Relaxed surfaces of Ba3Ge4 (P-4m2)

Miller indices refer to the conventional cell with roughly a = 4.7 Å, c = 9.8 Å. A slab's termination, or an adsorbate's site, needn't be the most stable one. Unless it was free, the lattice is the bulk crystal's, which may come from another functional.

A (111) slab (12 Ba and 16 Ge atoms), relaxed in r2SCAN+rVV10:
28
Lattice="6.5985 0 0 3.2992 10.3838 0 0 0 26.6649" pbc="T T F"
Ba 4.769 2.808 8.099
Ge 1.415 2.028 8.315
Ge 3.439 8.112 8.398
Ba 6.578 9.406 8.628
Ba 8.281 5.426 8.912
Ge 6.498 0.159 8.978
Ge 5.015 6.413 9.419
Ge 4.963 0.904 11.099
Ge 6.77 7.159 11.246
Ba 1.628 1.821 11.495
Ba 3.355 8.314 11.841
Ba 4.987 4.394 12.125
Ge 6.615 9.477 12.122
Ge 8.265 5.285 12.398
Ge 4.966 10.242 14.267
Ba 4.987 0.748 14.54
Ge 3.316 6.049 14.543
Ba 6.655 7.212 14.824
Ba 1.628 3.321 15.17
Ge 3.471 8.368 15.419
Ge 4.963 4.238 15.566
Ge 8.314 9.113 17.246
Ge 6.498 4.984 17.687
Ba 4.982 10.101 17.753
Ba 3.278 6.121 18.037
Ge 6.738 7.415 18.267
Ge 1.415 3.115 18.35
Ba 4.769 2.334 18.566

A (001) slab (6 Ba and 8 Ge atoms), relaxed in r2SCAN+rVV10:
14
Lattice="4.6658 0 0 0 4.6658 0 0 0 32.734" pbc="T T F"
Ba 0 2.333 7.897
Ge 2.333 0 8.86
Ge 2.333 2.333 10.209
Ba 0 0 11.448
Ge 2.333 2.333 12.683
Ge 0 2.333 14.03
Ba 2.333 0 14.989
Ba 0 2.333 17.745
Ge 2.333 0 18.704
Ge 2.333 2.333 20.051
Ba 0 0 21.286
Ge 2.333 2.333 22.525
Ge 0 2.333 23.874
Ba 2.333 0 24.837

A (100) slab (18 Ba and 24 Ge atoms), relaxed in r2SCAN+rVV10:
42
Lattice="4.6658 0 0 0 19.6914 0 0 0 29.7975" pbc="T T F"
Ba 2.333 6.001 7.945
Ba 0 0.381 8.248
Ge 2.333 2.811 8.719
Ge 2.333 8.739 9.588
Ge 2.333 18.364 9.857
Ge 0 7.26 10.035
Ba 0 13.372 10.018
Ge 2.333 11.129 10.248
Ge 0 17.082 10.374
Ge 2.333 1.233 10.631
Ba 0 3.711 10.793
Ba 2.333 6.343 12.354
Ba 0 9.776 12.373
Ge 2.333 12.396 12.443
Ba 2.333 16.134 12.534
Ba 0 19.617 12.756
Ge 2.333 2.538 12.92
Ge 0 7.14 14.668
Ge 2.333 11.006 14.667
Ba 0 13.404 14.732
Ge 2.333 8.526 14.858
Ge 2.333 18.372 14.94
Ge 2.333 1.16 15.13
Ba 0 3.558 15.065
Ge 0 16.986 15.129
Ge 2.333 12.384 16.878
Ba 0 9.771 17.042
Ba 2.333 6.288 17.264
Ge 2.333 2.55 17.355
Ba 2.333 16.188 17.444
Ba 0 19.622 17.425
Ba 0 13.557 19.005
Ge 2.333 11.078 19.167
Ge 0 7.236 19.423
Ge 2.333 1.283 19.55
Ba 0 3.527 19.779
Ge 0 17.106 19.762
Ge 2.333 8.518 19.941
Ge 2.333 18.585 20.209
Ge 2.333 12.657 21.079
Ba 0 10.227 21.549
Ba 2.333 15.847 21.853

A (212) slab (18 Ba and 24 Ge atoms), relaxed in r2SCAN+rVV10 with the first 18 atoms held:
42
Lattice="10.4331 0 0 2.0866 10.6936 0 0 0 26.9045" pbc="T T F"
Ge 9.39 0.086 11.263
Ba 10.433 5.299 11.32
Ba 2.087 1.629 11.742
Ge 6.26 9.527 11.794
Ge 5.217 3.171 12.222
Ge 3.13 4.831 12.651
Ba 9.39 9.059 13.125
Ge 5.217 0.9 13.184
Ba 6.26 6.113 13.241
Ba 8.347 2.443 13.664
Ge 2.087 10.341 13.715
Ge 1.043 3.986 14.143
Ge 9.39 5.645 14.572
Ba 5.217 9.873 15.047
Ge 1.043 1.715 15.105
Ba 2.087 6.928 15.162
Ge 6.26 0.462 15.636
Ba 4.173 3.257 15.585
Ba 2.253 10.348 8.048
Ge 2.91 1.605 8.477
Ge 4.553 7.895 8.602
Ge 0.976 3.074 8.905
Ba 4.073 4.615 9.239
Ba 7.668 7.398 9.199
Ge 5.289 9.987 9.522
Ba 6.239 0.913 9.806
Ge 9.27 2.278 9.989
Ge 10.51 8.791 10.104
Ge 7.31 4.058 10.647
Ba 3.132 8.145 11.492
Ge 7.293 4.894 16.456
Ge 5.205 6.473 16.532
Ge 7.325 2.46 16.884
Ba 11.458 10.643 16.987
Ba 8.56 7.679 17.279
Ge 2.054 1.255 17.452
Ba 10.378 4.069 17.491
Ge 3.179 5.536 18.028
Ge 11.77 7.226 18.258
Ba 5.189 1.105 18.851
Ge 2.8 3.198 18.887
Ba 4.155 8.489 19.075

A (113) slab (15 Ba and 20 Ge atoms), relaxed in r2SCAN+rVV10 with the first 13 atoms held:
35
Lattice="6.5985 0 0 3.2992 13.9608 0 0 0 27.8056" pbc="T T F"
Ge 8.248 7.603 12.252
Ge 6.598 5.474 12.45
Ba 4.949 12.557 12.554
Ba 4.949 8.274 12.925
Ge 3.299 1.396 13.029
Ge 8.248 13.228 13.227
Ba 6.598 2.265 13.903
Ge 4.949 5.264 14.578
Ge 3.299 3.135 14.777
Ba 8.248 10.218 14.88
Ba 1.65 5.934 15.252
Ge 3.299 13.018 15.355
Ge 4.949 10.888 15.554
Ba 1.819 3.176 7.944
Ge 3.423 5.884 8.459
Ge 5.04 3.917 8.723
Ba 6.563 6.944 9.204
Ge 3.197 7.802 10.056
Ge 4.67 9.81 10.16
Ba 5.063 0.936 10.254
Ba 7.988 10.523 10.476
Ge 6.718 3.782 10.672
Ge 1.723 1.599 10.899
Ba 3.323 4.6 11.65
Ba 6.622 13.891 16.156
Ge 1.723 2.932 16.907
Ge 6.718 0.749 17.133
Ba 4.689 7.968 17.329
Ba 5.063 3.595 17.551
Ge 7.969 8.682 17.645
Ge 6.497 10.69 17.75
Ba 3.264 11.548 18.601
Ge 5.04 0.614 19.083
Ge 6.722 12.608 19.347
Ba 1.819 1.355 19.861

A (313) slab (24 Ba and 32 Ge atoms), relaxed in r2SCAN+rVV10 with the first 21 atoms held:
56
Lattice="10.8953 0 0 -1.9981 14.6188 0 0 0 27.3462" pbc="T T F"
Ba 8.897 1.216 11.937
Ge 0.346 3.77 12.328
Ge 9.013 8.678 12.443
Ba 3.696 8.696 12.503
Ba 0.206 11.197 12.718
Ge 6.784 3.906 12.777
Ge 5.554 1.504 12.892
Ba 6.899 11.367 13.283
Ge -1.652 13.921 13.674
Ba 3.696 4.228 13.848
Ge 9.013 4.21 13.789
Ba 0.206 6.729 14.063
Ge 4.786 14.057 14.123
Ge 3.556 11.655 14.238
Ba 6.899 6.9 14.629
Ge 9.243 9.454 15.019
Ge 7.014 14.361 15.134
Ba 1.698 14.379 15.194
Ba 0.206 2.262 15.409
Ge 4.786 9.589 15.469
Ge 3.556 7.187 15.584
Ba 0.311 0.234 8.068
Ge 8.751 2.429 8.827
Ge 7.724 0.209 8.937
Ge 2.276 2.82 8.983
Ba 9.084 10.232 9.331
Ba 5.576 2.912 9.642
Ge 6.933 12.747 9.829
Ge 0.089 3.054 9.934
Ba 2.165 5.89 9.972
Ge 0.219 12.916 9.97
Ge 5.62 10.411 10.229
Ba 8.805 5.652 10.574
Ba 3.604 13.015 10.833
Ge 6.861 8.345 11.039
Ge 0.22 8.218 11.167
Ge 8.995 13.246 11.158
Ge 5.51 6.003 11.491
Ba 2.324 1.102 11.732
Ba 6.853 2.421 15.92
Ge 9.295 4.942 16.314
Ge 7.066 9.977 16.363
Ba 9.182 12.413 16.743
Ba 1.792 10.058 16.764
Ge 3.541 2.749 16.937
Ge 4.726 5.216 17.129
Ba 4.919 12.535 17.304
Ge 9.246 0.502 17.593
Ge 7.096 5.318 17.682
Ba 1.761 5.493 18.015
Ba 8.805 7.915 18.041
Ge 1.566 13.178 18.136
Ge 4.836 0.736 18.236
Ge 7.223 0.714 19.04
Ba 1.804 0.975 19.327
Ba 8.877 3.406 19.407

A (101) slab (12 Ba and 16 Ge atoms), relaxed in r2SCAN+rVV10 with the first 12 atoms held:
28
Lattice="4.6658 0 0 0 10.8953 0 0 0 32.075" pbc="T T F"
Ge 0 5.554 13.114
Ge 2.333 0.346 13.227
Ge 2.333 6.784 13.696
Ba 2.333 3.696 14.815
Ge 2.333 9.013 14.753
Ba 0 0.206 15.742
Ba 0 6.899 16.333
Ge 0 3.556 17.33
Ge 2.333 9.243 17.443
Ge 2.333 4.786 17.913
Ba 2.333 1.698 19.031
Ge 2.333 7.014 18.969
Ba 0 0.273 8.109
Ge 0 7.763 8.873
Ge 2.333 8.954 9.26
Ge 2.333 2.279 9.513
Ba 2.333 5.677 10.293
Ge 2.333 0.138 10.672
Ba 0 2.33 11.823
Ba 0 8.876 12.14
Ba 0 9.18 19.919
Ba 0 4.863 20.506
Ge 0 1.508 21.516
Ge 2.333 7.32 21.551
Ge 2.333 2.732 22.459
Ge 2.333 5.111 22.975
Ba 2.333 10.689 23.39
Ba 0 6.892 24.058

A (211) slab (18 Ba and 24 Ge atoms), relaxed in r2SCAN+rVV10 with the first 16 atoms held:
42
Lattice="10.4331 0 0 -4.1733 10.0644 0 0 0 27.9929" pbc="T T F"
Ge 3.13 3.835 11.928
Ge 6.26 8.609 11.983
Ba 8.347 1.298 12.465
Ba 6.26 4.981 12.751
Ge 1.043 2.721 13.23
Ba -1.043 7.895 13.2
Ge 1.043 0.308 13.742
Ge -1.043 4.268 13.969
Ge 2.087 9.041 14.024
Ba 4.173 1.73 14.507
Ba 2.087 5.414 14.793
Ba 5.217 8.328 15.242
Ge 7.303 3.153 15.272
Ge 7.303 0.74 15.783
Ge 5.217 4.7 16.01
Ge -2.087 9.474 16.065
Ba 6.517 0.044 8.458
Ge 4.618 7.59 8.503
Ba 4.321 4.426 8.634
Ge 9.3 1.864 9.129
Ba -2.724 7.102 9.089
Ge 7.299 3.311 9.841
Ge 5.356 9.52 9.801
Ge 0.117 8.213 10.202
Ba 2.116 0.893 10.497
Ba 0.008 4.556 10.667
Ge 5.134 2.215 10.82
Ba 3.195 7.313 11.402
Ge 1.22 9.928 11.685
Ba 0.038 2.205 16.481
Ba -2.054 5.992 16.593
Ba 1.027 8.726 17.337
Ge 3.112 3.58 17.639
Ge 3.094 1.104 17.703
Ge 1.059 5.149 18.026
Ge 4.181 9.956 18.03
Ba 6.225 2.596 18.564
Ba 4.335 6.159 19.097
Ge -1.053 4.11 19.179
Ba -3.079 9.251 19.436
Ge 9.28 1.551 19.613
Ge 7.504 5.562 19.654

A (110) slab (24 Ba and 32 Ge atoms), relaxed in r2SCAN+rVV10:
56
Lattice="6.5985 0 0 0 19.6914 0 0 0 28.997" pbc="T T F"
Ba 3.299 9.846 7.954
Ge 6.533 8.618 8.228
Ge 0.066 11.073 8.228
Ba 1.355 3.476 9.358
Ba 5.243 16.215 9.358
Ba 4.879 6.169 9.509
Ge 1.632 7.292 9.544
Ge 4.966 12.4 9.544
Ba 1.719 13.522 9.509
Ge 4.622 2.794 9.863
Ge 1.977 16.897 9.863
Ge 3.057 1.271 11.006
Ge 3.541 18.42 11.006
Ba 0 0 11.134
Ge 3.337 8.599 11.145
Ge 3.262 11.093 11.145
Ba 0 9.846 11.39
Ba 1.573 6.276 12.816
Ge 4.855 7.206 12.794
Ge 1.743 12.485 12.794
Ba 5.025 13.416 12.816
Ge 1.585 2.606 12.875
Ba 4.809 3.607 12.95
Ba 1.789 16.084 12.95
Ge 5.013 17.085 12.875
Ge 6.489 1.223 14.341
Ge 0.109 18.469 14.341
Ba 3.299 0 14.461
Ba 3.299 9.846 14.536
Ge 6.489 8.623 14.656
Ge 0.109 11.068 14.656
Ba 4.809 6.238 16.047
Ba 1.789 13.453 16.047
Ge 1.585 7.24 16.122
Ge 5.013 12.452 16.122
Ge 4.855 2.639 16.203
Ba 1.573 3.57 16.181
Ba 5.025 16.121 16.181
Ge 1.743 17.052 16.203
Ba 0 0 17.607
Ge 3.337 1.247 17.852
Ba 0 9.846 17.863
Ge 3.262 18.445 17.852
Ge 3.057 8.575 17.991
Ge 3.541 11.117 17.991
Ge 4.622 7.052 19.134
Ge 1.977 12.64 19.134
Ge 1.632 2.554 19.453
Ba 4.879 3.676 19.488
Ba 1.719 16.015 19.488
Ge 4.966 17.137 19.453
Ba 1.355 6.369 19.639
Ba 5.243 13.322 19.639
Ge 6.533 1.227 20.769
Ge 0.066 18.464 20.769
Ba 3.299 0 21.043

A (112) slab (12 Ba and 16 Ge atoms), relaxed in r2SCAN+rVV10 with the first 14 atoms held:
28
Lattice="6.5985 0 0 0 11.8523 0 0 0 25.3951" pbc="T T F"
Ge 3.299 3.481 10.641
Ba 1.65 0.643 10.724
Ge 4.949 1.432 11.254
Ba 0 4.505 11.327
Ge 4.949 7.578 11.401
Ba 1.65 8.368 11.93
Ge 3.299 5.53 12.014
Ge 0 1.644 13.381
Ba 4.949 10.658 13.465
Ge 1.65 11.448 13.994
Ba 3.299 2.668 14.068
Ge 1.65 5.741 14.142
Ba 4.949 6.531 14.671
Ge 0 3.693 14.754
Ba 5.11 2.51 7.989
Ge 0.147 5.199 8.001
Ba 3.267 6.359 8.546
Ge 1.772 3.304 8.591
Ge 1.344 9.376 8.939
Ba 4.662 10.119 9.091
Ge 6.474 7.39 9.17
Ge 3.175 11.636 16.225
Ba 1.363 8.907 16.304
Ge 4.644 9.651 16.456
Ba 6.566 0.814 16.849
Ge 5.071 3.87 16.804
Ge 3.446 1.974 17.394
Ba 1.81 4.664 17.406

A (311) slab (24 Ba and 32 Ge atoms), relaxed in r2SCAN+rVV10 with the first 21 atoms held:
56
Lattice="10.8953 0 0 -4.901 13.4822 0 0 0 28.1638" pbc="T T F"
Ge -3.556 12.077 12.278
Ge -0.115 4.895 12.44
Ba 5.201 4.954 12.418
Ba 3.996 11.141 12.623
Ge 2.113 3.905 12.805
Ba -0.206 10.587 12.827
Ge 8.551 3.464 12.968
Ge 5.341 8.121 13.737
Ge 8.782 0.94 13.899
Ba 3.203 0.998 13.878
Ba 1.998 7.185 14.082
Ba -2.204 6.631 14.286
Ge -4.786 13.431 14.265
Ge 1.652 12.991 14.427
Ge 3.343 4.165 15.196
Ba -3.696 10.524 15.337
Ge 1.883 10.466 15.358
Ba 0 3.229 15.541
Ba 6.694 2.676 15.745
Ge 4.112 9.475 15.724
Ge -0.346 9.035 15.886
Ba 4.474 9.61 8.328
Ba -0.418 9.221 8.424
Ge -3.259 10.673 8.536
Ge 3.844 12.732 9.49
Ba -1.618 13.239 9.487
Ge 5.506 6.715 9.718
Ba 2.267 5.54 9.829
Ba 8.468 5.144 9.9
Ge 1.743 11.334 9.992
Ge 6.166 11.938 10.024
Ge 1.974 8.795 10.549
Ge 3.325 2.554 11.029
Ba -0.032 1.632 11.225
Ba 6.675 1.041 11.329
Ge -0.287 7.337 11.291
Ba 7.421 8.941 11.267
Ge 4.217 8.017 11.396
Ge 1.323 0.261 16.63
Ba 5.247 6.536 16.831
Ba 3.992 12.75 16.889
Ge 2.209 5.521 17.027
Ba -0.303 12.389 17.006
Ge -0.112 6.324 17.32
Ge 8.534 5.034 17.362
Ge 5.326 9.736 18.057
Ge 8.777 2.531 18.291
Ba 3.095 2.691 18.402
Ba 2.003 8.754 18.411
Ge 0.073 1.342 18.542
Ge 6.669 1.183 18.786
Ba -2.011 8.336 18.884
Ge 1.873 12.123 19.522
Ge 4.196 11.025 19.814
Ge -0.192 10.924 19.866
Ba -3.668 12.176 19.867
